Relaxed crystal structures

ScCmO3 (Pnma), relaxed in r2SCAN:
{"group": "Pbnm", "cell": {"a": 5.544, "b": 5.784, "c": 8.006}, "sites": [["Cm", "4c", 0.9832, 0.0568, 0.25], ["Sc", "4b", 0, 0.5, 0], ["O", "4c", 0.1143, 0.4571, 0.25], ["O", "8d", 0.6965, 0.3017, 0.06]]}

LuScCm2O6 (P21/c), relaxed in r2SCAN:
{"group": "P2_1/n", "cell": {"a": 5.615, "b": 5.874, "c": 8.156, "beta": 89.76}, "sites": [["Cm", "4e", 0.9818, 0.0563, 0.2502], ["Sc", "2c", 0, 0.5, 0], ["Lu", "2b", 0.5, 0, 0], ["O", "4e", 0.125, 0.4483, 0.2443], ["O", "4e", 0.6988, 0.3098, 0.0644], ["O", "4e", 0.6864, 0.2998, 0.4332]]}

ScCm3O6 (P21/c), relaxed in r2SCAN:
{"group": "P2_1/n", "cell": {"a": 5.695, "b": 5.978, "c": 8.377, "beta": 89.43}, "sites": [["Cm", "4e", 0.98, 0.0545, 0.2517], ["Sc", "2c", 0, 0.5, 0], ["Cm", "2b", 0.5, 0, 0], ["O", "4e", 0.1388, 0.4348, 0.2357], ["O", "4e", 0.7029, 0.3197, 0.0689], ["O", "4e", 0.6744, 0.2961, 0.4227]]}

Sc2Cm4O9 (C2/m), relaxed in r2SCAN:
{"group": "C2/m", "cell": {"a": 14.212, "b": 3.475, "c": 8.699, "beta": 102.74}, "sites": [["Cm", "4i", 0.1319, 0.5, 0.4896], ["Cm", "4i", 0.1839, 0.5, 0.1303], ["Sc", "4i", 0.4708, 0.5, 0.1825], ["O", "4i", 0.1163, 0, 0.2714], ["O", "4i", 0.3326, 0.5, 0.0502], ["O", "4i", 0.2844, 0.5, 0.3826], ["O", "4i", 0.4652, 0, 0.3216], ["O", "2b", 0, 0.5, 0]]}

LuScCm2O6 (C2/m), relaxed in r2SCAN:
{"group": "C2/m", "cell": {"a": 10.542, "b": 3.256, "c": 7.637, "beta": 89.18}, "sites": [["Sc", "2a", 0, 0, 0], ["Lu", "2c", 0, 0, 0.5], ["Cm", "4i", 0.2576, 0, 0.2444], ["O", "4i", 0.9134, 0, 0.2436], ["O", "4i", 0.1325, 0.5, 0.0572], ["O", "4i", 0.1391, 0.5, 0.4372]]}
